Relaxed point defects in LaBi4Cs5Te10 (Cmcm)

Each is one defect in a periodic cell, named by the atoms that it adds and removes. Nearby atoms may have rearranged, and its site needn't be the most stable one. Unless it was free, the lattice is the bulk crystal's, which may come from another functional.

One Te vacancy (Bi24Cs30La6Te59), relaxed in r2SCAN+rVV10:
119
Lattice="13.813 0 0 13.813 0 -17.774 -6.9065 19.9541 0" pbc="T T T"
Bi 16.178 4.019 -17.709
Bi 25.261 4.019 -17.709
Bi 18.405 8.076 -17.724
Bi 23.034 8.076 -17.724
Bi 13.813 15.958 -17.745
La 6.907 19.943 -17.743
Bi 11.874 11.867 -17.641
Bi 15.752 11.867 -17.641
Te 20.72 6.709 -16.075
Te 11.551 14.555 -16.063
Te 16.075 14.555 -16.063
Te 20.72 14.597 -16.062
Te 13.813 2.739 -16.001
Te 18.434 2.727 -16.009
Te 23.005 2.727 -16.009
Te 11.5 6.684 -16.045
Te 16.126 6.684 -16.045
Te 9.313 10.659 -16.017
Te 18.313 10.659 -16.017
Te 9.221 18.568 -15.99
Te 13.813 18.563 -15.996
Te 18.405 18.568 -15.99
Cs 11.561 9.323 -13.355
Cs 16.065 9.323 -13.355
Cs 20.72 9.355 -13.386
Cs 13.813 13.263 -13.352
Cs 11.513 1.329 -13.335
Cs 16.113 1.329 -13.335
Cs 20.72 1.324 -13.322
Cs 9.194 5.397 -13.334
Cs 13.813 5.367 -13.326
Cs 18.432 5.397 -13.334
Cs 9.2 13.322 -13.344
Cs 18.426 13.322 -13.344
Cs 6.907 17.238 -13.346
Cs 11.507 17.213 -13.342
Cs 16.119 17.213 -13.342
Te 9.21 2.736 -10.652
Te 18.416 2.736 -10.652
Te 9.225 10.637 -10.662
Te 18.401 10.637 -10.662
Te 4.604 18.562 -10.668
Te 9.209 18.562 -10.668
Te 13.813 18.564 -10.672
Te 13.813 2.729 -10.644
Te 6.907 6.697 -10.609
Te 11.51 6.69 -10.612
Te 16.116 6.69 -10.612
Te 13.813 10.647 -10.649
Te 6.907 14.598 -10.609
Te 11.52 14.588 -10.612
Te 16.106 14.588 -10.612
La 9.208 0.001 -8.885
La 18.418 0.001 -8.885
Bi 11.508 4.042 -8.901
Bi 16.118 4.042 -8.901
Bi 6.907 4.05 -8.902
Bi 4.606 8.014 -8.888
Bi 9.207 8.014 -8.888
Bi 13.813 8.008 -8.885
Bi 6.907 11.943 -8.918
Bi 11.501 11.951 -8.904
Bi 16.125 11.951 -8.904
Bi 4.606 15.918 -8.886
Bi 9.207 15.918 -8.886
Bi 13.813 15.912 -8.878
La 6.907 19.95 -8.882
Te 4.606 5.371 -7.18
Te 9.207 5.371 -7.18
Te 13.813 5.376 -7.178
Te 4.618 13.26 -7.191
Te 9.195 13.26 -7.191
Te 13.813 13.277 -7.176
Te 6.907 1.402 -7.108
Te 11.512 1.401 -7.102
Te 16.114 1.401 -7.102
Te 6.907 9.32 -7.144
Te 11.507 9.313 -7.145
Te 16.119 9.313 -7.145
Te 2.307 17.217 -7.124
Te 6.907 17.207 -7.124
Te 11.506 17.217 -7.124
Cs 0 10.639 -4.473
Cs 4.609 2.739 -4.436
Cs 9.204 2.739 -4.436
Cs 13.813 2.761 -4.448
Cs 2.312 6.657 -4.441
Cs 6.907 6.652 -4.433
Cs 11.501 6.657 -4.441
Cs 4.601 10.643 -4.427
Cs 9.212 10.643 -4.427
Cs 2.34 14.55 -4.447
Cs 6.907 14.55 -4.397
Cs 11.473 14.55 -4.447
Cs 0 18.623 -4.448
Cs 4.61 18.629 -4.436
Cs 9.203 18.629 -4.436
Te 2.288 1.413 -1.777
Te 6.907 1.392 -1.78
Te 11.525 1.413 -1.777
Te -2.301 17.207 -1.774
Te 2.301 17.207 -1.774
Te 6.907 17.223 -1.753
Te 0 5.385 -1.676
Te 4.6 5.374 -1.705
Te 9.213 5.374 -1.705
Te 2.252 9.323 -1.74
Te 6.907 9.331 -1.738
Te 11.561 9.323 -1.74
Te 4.595 13.236 -1.669
Te 9.218 13.236 -1.669
Te 0 13.283 -1.738
Bi 0 7.936 -0.14
Bi -4.606 15.838 -0.051
Bi 4.606 15.838 -0.051
Bi 6.907 4.078 -0.046
Bi 6.907 11.984 -0.03
La -2.321 19.943 -0.015
La 2.321 19.943 -0.015
